Relaxed structures from a DFT study of CH2CC(O)CCHCHC adsorbed on Ir(111)

They can include metastable forms and reference structures, such as a clean host or a free molecule. Learned potentials proposed many of the starting structures, and made any amorphous part.

A slab (C7H4Ir96O), relaxed in rev-vdW-DF2 with the first 64 atoms held:
108
Lattice="10.9144 0 0 -5.4572 9.4522 0 0 0 27.5" pbc="T T F"
Ir 1.364 0.788 6
Ir 4.093 0.788 6
Ir 6.822 0.788 6
Ir 9.55 0.788 6
Ir 0 3.151 6
Ir 2.729 3.151 6
Ir 5.457 3.151 6
Ir 8.186 3.151 6
Ir -1.364 5.514 6
Ir 1.364 5.514 6
Ir 4.093 5.514 6
Ir 6.822 5.514 6
Ir -2.729 7.877 6
Ir 0 7.877 6
Ir 2.729 7.877 6
Ir 5.457 7.877 6
Ir 0 0 8.228
Ir 2.729 0 8.228
Ir 5.457 0 8.228
Ir 8.186 0 8.228
Ir -1.364 2.363 8.228
Ir 1.364 2.363 8.228
Ir 4.093 2.363 8.228
Ir 6.822 2.363 8.228
Ir -2.729 4.726 8.228
Ir 0 4.726 8.228
Ir 2.729 4.726 8.228
Ir 5.457 4.726 8.228
Ir -4.093 7.089 8.228
Ir -1.364 7.089 8.228
Ir 1.364 7.089 8.228
Ir 4.093 7.089 8.228
Ir 0 1.575 10.456
Ir 2.729 1.575 10.456
Ir 5.457 1.575 10.456
Ir 8.186 1.575 10.456
Ir -1.364 3.938 10.456
Ir 1.364 3.938 10.456
Ir 4.093 3.938 10.456
Ir 6.822 3.938 10.456
Ir -2.729 6.301 10.456
Ir 0 6.301 10.456
Ir 2.729 6.301 10.456
Ir 5.457 6.301 10.456
Ir -4.093 8.665 10.456
Ir -1.364 8.665 10.456
Ir 1.364 8.665 10.456
Ir 4.093 8.665 10.456
Ir 1.364 0.788 12.684
Ir 4.093 0.788 12.684
Ir 6.822 0.788 12.684
Ir 9.55 0.788 12.684
Ir 0 3.151 12.684
Ir 2.729 3.151 12.684
Ir 5.457 3.151 12.684
Ir 8.186 3.151 12.684
Ir -1.364 5.514 12.684
Ir 1.364 5.514 12.684
Ir 4.093 5.514 12.684
Ir 6.822 5.514 12.684
Ir -2.729 7.877 12.684
Ir 0 7.877 12.684
Ir 2.729 7.877 12.684
Ir 5.457 7.877 12.684
Ir 0.002 0.005 14.886
Ir 2.731 0.007 14.902
Ir 6.826 2.348 14.91
Ir 9.556 2.347 14.911
Ir 1.379 2.366 14.913
Ir 4.09 2.366 14.918
Ir 0.001 4.726 14.894
Ir 2.732 4.721 14.906
Ir 5.456 4.722 14.897
Ir 8.186 4.714 14.905
Ir -4.093 7.087 14.893
Ir -1.357 7.086 14.899
Ir 1.377 7.088 14.916
Ir 4.087 7.088 14.904
Ir 2.734 9.449 14.88
Ir 0.005 9.45 14.915
Ir 0.025 1.58 17.073
Ir 5.451 1.581 17.079
Ir -1.356 3.915 17.08
Ir 6.825 3.924 17.082
Ir -2.723 6.287 17.078
Ir -0.029 6.288 17.066
Ir 2.741 6.314 17.13
Ir 5.496 6.291 17.075
Ir -1.381 8.648 17.078
Ir 4.189 8.621 17.137
Ir -4.082 8.658 17.082
Ir 1.296 8.65 17.14
Ir 2.74 1.542 17.19
Ir 8.196 1.587 17.208
Ir 1.372 3.941 17.163
Ir 4.09 3.95 17.177
C 2.82 9.361 18.364
C 2.721 3.754 18.765
C 2.559 6.279 19.121
C 2.736 2.329 19.185
C 1.997 8.718 19.352
H 1.832 1.999 19.72
H 3.643 2.018 19.724
C 2.681 4.91 19.737
C 2.189 7.369 19.867
H 1.39 9.386 19.973
O 2.728 4.718 20.943
H 1.944 7.21 20.924

A slab (C7H4Ir96O), relaxed in rev-vdW-DF2 with the first 64 atoms held:
108
Lattice="10.9144 0 0 -5.4572 9.4522 0 0 0 27.5" pbc="T T F"
Ir 1.364 0.788 6
Ir 4.093 0.788 6
Ir 6.822 0.788 6
Ir 9.55 0.788 6
Ir 0 3.151 6
Ir 2.729 3.151 6
Ir 5.457 3.151 6
Ir 8.186 3.151 6
Ir -1.364 5.514 6
Ir 1.364 5.514 6
Ir 4.093 5.514 6
Ir 6.822 5.514 6
Ir -2.729 7.877 6
Ir 0 7.877 6
Ir 2.729 7.877 6
Ir 5.457 7.877 6
Ir 0 0 8.228
Ir 2.729 0 8.228
Ir 5.457 0 8.228
Ir 8.186 0 8.228
Ir -1.364 2.363 8.228
Ir 1.364 2.363 8.228
Ir 4.093 2.363 8.228
Ir 6.822 2.363 8.228
Ir -2.729 4.726 8.228
Ir 0 4.726 8.228
Ir 2.729 4.726 8.228
Ir 5.457 4.726 8.228
Ir -4.093 7.089 8.228
Ir -1.364 7.089 8.228
Ir 1.364 7.089 8.228
Ir 4.093 7.089 8.228
Ir 0 1.575 10.456
Ir 2.729 1.575 10.456
Ir 5.457 1.575 10.456
Ir 8.186 1.575 10.456
Ir -1.364 3.938 10.456
Ir 1.364 3.938 10.456
Ir 4.093 3.938 10.456
Ir 6.822 3.938 10.456
Ir -2.729 6.301 10.456
Ir 0 6.301 10.456
Ir 2.729 6.301 10.456
Ir 5.457 6.301 10.456
Ir -4.093 8.665 10.456
Ir -1.364 8.665 10.456
Ir 1.364 8.665 10.456
Ir 4.093 8.665 10.456
Ir 1.364 0.788 12.684
Ir 4.093 0.788 12.684
Ir 6.822 0.788 12.684
Ir 9.55 0.788 12.684
Ir 0 3.151 12.684
Ir 2.729 3.151 12.684
Ir 5.457 3.151 12.684
Ir 8.186 3.151 12.684
Ir -1.364 5.514 12.684
Ir 1.364 5.514 12.684
Ir 4.093 5.514 12.684
Ir 6.822 5.514 12.684
Ir -2.729 7.877 12.684
Ir 0 7.877 12.684
Ir 2.729 7.877 12.684
Ir 5.457 7.877 12.684
Ir 5.461 0.008 14.912
Ir 8.184 -0.001 14.904
Ir 10.909 0.002 14.891
Ir -1.365 2.363 14.887
Ir 1.378 2.36 14.889
Ir 4.106 2.393 14.909
Ir 6.826 2.378 14.895
Ir -2.724 4.72 14.911
Ir 0.001 4.721 14.9
Ir 2.741 4.739 14.876
Ir 5.46 4.73 14.948
Ir -1.349 7.077 14.899
Ir 1.348 7.071 14.936
Ir 4.102 7.071 14.902
Ir 6.821 7.077 14.902
Ir -2.718 9.447 14.895
Ir 2.757 1.532 17.068
Ir 0.007 1.555 17.062
Ir 5.48 1.625 17.087
Ir 8.201 1.588 17.076
Ir -1.31 3.889 17.146
Ir 1.366 3.872 17.056
Ir -2.755 6.361 17.089
Ir 2.734 6.394 17.143
Ir -4.092 8.704 17.068
Ir -1.346 8.673 17.078
Ir 1.364 8.693 17.086
Ir 4.098 8.673 17.078
Ir 4.101 3.925 17.237
Ir 6.878 3.954 17.233
Ir 5.476 6.355 17.18
Ir 0.005 6.315 17.268
C 2.664 4.831 18.383
C -1.004 5.004 18.804
C 7.37 5.302 18.76
C 1.478 4.457 19.122
C 0.316 5.419 19.242
C 6.132 5.989 19.191
C -2.267 5.379 19.559
H 5.386 5.355 19.688
H 6.302 6.924 19.745
H 1.515 3.621 19.832
H 0.356 6.157 20.056
O -2.238 5.782 20.713

A slab (C7H4Ir96O), relaxed in rev-vdW-DF2 with the first 64 atoms held:
108
Lattice="10.9144 0 0 -5.4572 9.4522 0 0 0 27.5" pbc="T T F"
Ir 1.364 0.788 6
Ir 4.093 0.788 6
Ir 6.822 0.788 6
Ir 9.55 0.788 6
Ir 0 3.151 6
Ir 2.729 3.151 6
Ir 5.457 3.151 6
Ir 8.186 3.151 6
Ir -1.364 5.514 6
Ir 1.364 5.514 6
Ir 4.093 5.514 6
Ir 6.822 5.514 6
Ir -2.729 7.877 6
Ir 0 7.877 6
Ir 2.729 7.877 6
Ir 5.457 7.877 6
Ir 0 0 8.228
Ir 2.729 0 8.228
Ir 5.457 0 8.228
Ir 8.186 0 8.228
Ir -1.364 2.363 8.228
Ir 1.364 2.363 8.228
Ir 4.093 2.363 8.228
Ir 6.822 2.363 8.228
Ir -2.729 4.726 8.228
Ir 0 4.726 8.228
Ir 2.729 4.726 8.228
Ir 5.457 4.726 8.228
Ir -4.093 7.089 8.228
Ir -1.364 7.089 8.228
Ir 1.364 7.089 8.228
Ir 4.093 7.089 8.228
Ir 0 1.575 10.456
Ir 2.729 1.575 10.456
Ir 5.457 1.575 10.456
Ir 8.186 1.575 10.456
Ir -1.364 3.938 10.456
Ir 1.364 3.938 10.456
Ir 4.093 3.938 10.456
Ir 6.822 3.938 10.456
Ir -2.729 6.301 10.456
Ir 0 6.301 10.456
Ir 2.729 6.301 10.456
Ir 5.457 6.301 10.456
Ir -4.093 8.665 10.456
Ir -1.364 8.665 10.456
Ir 1.364 8.665 10.456
Ir 4.093 8.665 10.456
Ir 1.364 0.788 12.684
Ir 4.093 0.788 12.684
Ir 6.822 0.788 12.684
Ir 9.55 0.788 12.684
Ir 0 3.151 12.684
Ir 2.729 3.151 12.684
Ir 5.457 3.151 12.684
Ir 8.186 3.151 12.684
Ir -1.364 5.514 12.684
Ir 1.364 5.514 12.684
Ir 4.093 5.514 12.684
Ir 6.822 5.514 12.684
Ir -2.729 7.877 12.684
Ir 0 7.877 12.684
Ir 2.729 7.877 12.684
Ir 5.457 7.877 12.684
Ir -1.341 2.355 14.91
Ir 1.356 2.354 14.904
Ir 4.095 2.359 14.895
Ir 6.834 2.36 14.899
Ir -2.73 4.736 14.884
Ir 0.002 4.723 14.874
Ir 2.734 4.732 14.887
Ir 5.461 4.732 14.898
Ir -1.359 7.075 14.909
Ir 1.367 7.07 14.919
Ir 4.108 7.095 14.918
Ir 6.817 7.095 14.919
Ir -5.454 9.45 14.913
Ir -2.727 9.445 14.895
Ir 0.002 9.438 14.906
Ir 2.731 9.449 14.893
Ir 2.774 1.564 17.07
Ir 5.471 1.562 17.076
Ir 8.167 1.569 17.072
Ir -1.419 3.918 17.104
Ir 1.455 3.906 17.11
Ir 4.113 3.93 17.076
Ir 6.829 3.923 17.073
Ir -2.732 6.302 17.075
Ir 2.753 6.299 17.078
Ir -1.351 8.643 17.084
Ir 1.377 8.64 17.082
Ir 0.011 1.604 17.207
Ir 0.011 6.287 17.234
Ir 5.471 6.264 17.186
Ir -4.088 8.669 17.173
Ir 4.108 8.672 17.174
C 0.012 4.562 18.382
C 5.465 8.469 18.768
C 0.015 1.551 19.161
C 5.47 7.042 19.181
C 0.07 4.019 19.702
H 4.564 6.717 19.716
H 6.375 6.722 19.719
C 0.01 0.158 19.752
C 0.048 2.655 20.036
H 0.134 4.735 20.531
O 5.469 9.4 20.958
H 0.073 2.414 21.104

A slab (C7H4Ir96O), relaxed in rev-vdW-DF2 with the first 64 atoms held:
108
Lattice="10.9144 0 0 -5.4572 9.4522 0 0 0 27.5" pbc="T T F"
Ir 1.364 0.788 6
Ir 4.093 0.788 6
Ir 6.822 0.788 6
Ir 9.55 0.788 6
Ir 0 3.151 6
Ir 2.729 3.151 6
Ir 5.457 3.151 6
Ir 8.186 3.151 6
Ir -1.364 5.514 6
Ir 1.364 5.514 6
Ir 4.093 5.514 6
Ir 6.822 5.514 6
Ir -2.729 7.877 6
Ir 0 7.877 6
Ir 2.729 7.877 6
Ir 5.457 7.877 6
Ir 0 0 8.228
Ir 2.729 0 8.228
Ir 5.457 0 8.228
Ir 8.186 0 8.228
Ir -1.364 2.363 8.228
Ir 1.364 2.363 8.228
Ir 4.093 2.363 8.228
Ir 6.822 2.363 8.228
Ir -2.729 4.726 8.228
Ir 0 4.726 8.228
Ir 2.729 4.726 8.228
Ir 5.457 4.726 8.228
Ir -4.093 7.089 8.228
Ir -1.364 7.089 8.228
Ir 1.364 7.089 8.228
Ir 4.093 7.089 8.228
Ir 0 1.575 10.456
Ir 2.729 1.575 10.456
Ir 5.457 1.575 10.456
Ir 8.186 1.575 10.456
Ir -1.364 3.938 10.456
Ir 1.364 3.938 10.456
Ir 4.093 3.938 10.456
Ir 6.822 3.938 10.456
Ir -2.729 6.301 10.456
Ir 0 6.301 10.456
Ir 2.729 6.301 10.456
Ir 5.457 6.301 10.456
Ir -4.093 8.665 10.456
Ir -1.364 8.665 10.456
Ir 1.364 8.665 10.456
Ir 4.093 8.665 10.456
Ir 1.364 0.788 12.684
Ir 4.093 0.788 12.684
Ir 6.822 0.788 12.684
Ir 9.55 0.788 12.684
Ir 0 3.151 12.684
Ir 2.729 3.151 12.684
Ir 5.457 3.151 12.684
Ir 8.186 3.151 12.684
Ir -1.364 5.514 12.684
Ir 1.364 5.514 12.684
Ir 4.093 5.514 12.684
Ir 6.822 5.514 12.684
Ir -2.729 7.877 12.684
Ir 0 7.877 12.684
Ir 2.729 7.877 12.684
Ir 5.457 7.877 12.684
Ir 5.453 0.005 14.899
Ir 8.198 0.011 14.912
Ir -1.355 2.35 14.922
Ir 1.368 2.34 14.921
Ir 4.075 2.349 14.925
Ir 6.834 2.365 14.913
Ir -2.722 4.739 14.896
Ir 0.004 4.718 14.9
Ir 2.733 4.725 14.889
Ir 5.463 4.732 14.906
Ir -4.084 7.09 14.902
Ir -1.365 7.093 14.895
Ir 1.37 7.101 14.89
Ir 4.101 7.103 14.899
Ir -2.735 9.441 14.895
Ir 5.454 9.449 14.888
Ir 0.011 1.622 17.133
Ir 5.483 1.593 17.067
Ir 4.105 3.943 17.078
Ir -1.356 3.982 17.072
Ir 1.383 3.964 17.077
Ir 6.842 3.983 17.073
Ir 0.061 6.277 17.079
Ir 2.747 6.32 17.072
Ir 5.416 6.29 17.077
Ir -1.268 8.701 17.141
Ir 1.357 8.651 17.06
Ir 2.789 1.625 17.238
Ir 8.148 1.628 17.17
Ir -2.701 6.276 17.208
Ir -4.157 8.619 17.204
Ir 4.086 8.665 17.198
C -2.711 7.854 18.402
C 1.268 0.493 18.729
C 9.679 0.496 18.779
C 2.629 0.686 19.237
C 8.44 1.126 19.223
C -2.064 8.861 19.197
C 0.04 0.864 19.491
H 7.646 0.446 19.552
H 8.561 1.993 19.886
H -1.316 8.637 19.962
H 2.804 1.38 20.066
O 0.068 1.47 20.562

A slab (C7H4Ir96O), relaxed in rev-vdW-DF2 with the first 64 atoms held:
108
Lattice="10.9144 0 0 -5.4572 9.4522 0 0 0 27.5" pbc="T T F"
Ir 1.364 0.788 6
Ir 4.093 0.788 6
Ir 6.822 0.788 6
Ir 9.55 0.788 6
Ir 0 3.151 6
Ir 2.729 3.151 6
Ir 5.457 3.151 6
Ir 8.186 3.151 6
Ir -1.364 5.514 6
Ir 1.364 5.514 6
Ir 4.093 5.514 6
Ir 6.822 5.514 6
Ir -2.729 7.877 6
Ir 0 7.877 6
Ir 2.729 7.877 6
Ir 5.457 7.877 6
Ir 0 0 8.228
Ir 2.729 0 8.228
Ir 5.457 0 8.228
Ir 8.186 0 8.228
Ir -1.364 2.363 8.228
Ir 1.364 2.363 8.228
Ir 4.093 2.363 8.228
Ir 6.822 2.363 8.228
Ir -2.729 4.726 8.228
Ir 0 4.726 8.228
Ir 2.729 4.726 8.228
Ir 5.457 4.726 8.228
Ir -4.093 7.089 8.228
Ir -1.364 7.089 8.228
Ir 1.364 7.089 8.228
Ir 4.093 7.089 8.228
Ir 0 1.575 10.456
Ir 2.729 1.575 10.456
Ir 5.457 1.575 10.456
Ir 8.186 1.575 10.456
Ir -1.364 3.938 10.456
Ir 1.364 3.938 10.456
Ir 4.093 3.938 10.456
Ir 6.822 3.938 10.456
Ir -2.729 6.301 10.456
Ir 0 6.301 10.456
Ir 2.729 6.301 10.456
Ir 5.457 6.301 10.456
Ir -4.093 8.665 10.456
Ir -1.364 8.665 10.456
Ir 1.364 8.665 10.456
Ir 4.093 8.665 10.456
Ir 1.364 0.788 12.684
Ir 4.093 0.788 12.684
Ir 6.822 0.788 12.684
Ir 9.55 0.788 12.684
Ir 0 3.151 12.684
Ir 2.729 3.151 12.684
Ir 5.457 3.151 12.684
Ir 8.186 3.151 12.684
Ir -1.364 5.514 12.684
Ir 1.364 5.514 12.684
Ir 4.093 5.514 12.684
Ir 6.822 5.514 12.684
Ir -2.729 7.877 12.684
Ir 0 7.877 12.684
Ir 2.729 7.877 12.684
Ir 5.457 7.877 12.684
Ir 0.007 0.003 14.908
Ir 5.456 0.003 14.91
Ir 8.182 0.008 14.905
Ir -1.367 2.37 14.913
Ir 1.375 2.358 14.897
Ir 4.104 2.356 14.886
Ir 6.841 2.356 14.929
Ir -2.729 4.727 14.887
Ir -0.005 4.722 14.913
Ir 2.733 4.73 14.908
Ir 5.468 4.727 14.885
Ir -4.081 7.08 14.892
Ir -1.355 7.082 14.924
Ir 1.361 7.105 14.895
Ir 4.097 7.092 14.892
Ir -2.71 9.443 14.899
Ir 0.05 1.555 17.079
Ir 2.738 1.575 17.067
Ir 1.413 3.93 17.081
Ir 4.12 3.917 17.076
Ir 6.764 3.932 17.137
Ir 0.059 6.293 17.068
Ir 2.74 6.309 17.077
Ir 5.427 6.319 17.065
Ir -4.074 8.645 17.078
Ir 4.127 8.653 17.078
Ir 5.462 1.57 17.179
Ir 8.239 1.568 17.162
Ir -1.257 3.903 17.159
Ir -2.715 6.335 17.186
Ir -1.392 8.637 17.175
Ir 1.406 8.661 17.166
C 8.155 4.707 18.341
C 5.971 0.261 18.745
C 7.931 1.797 19.128
C -0.7 8.976 19.163
C -1.979 4.051 19.355
H 4.019 0.127 19.714
C 6.996 0.781 19.72
H -0.502 8.029 19.687
C 8.466 2.792 19.901
H -1.333 4.678 19.977
O 7.021 0.431 20.889
H 8.454 2.679 20.992
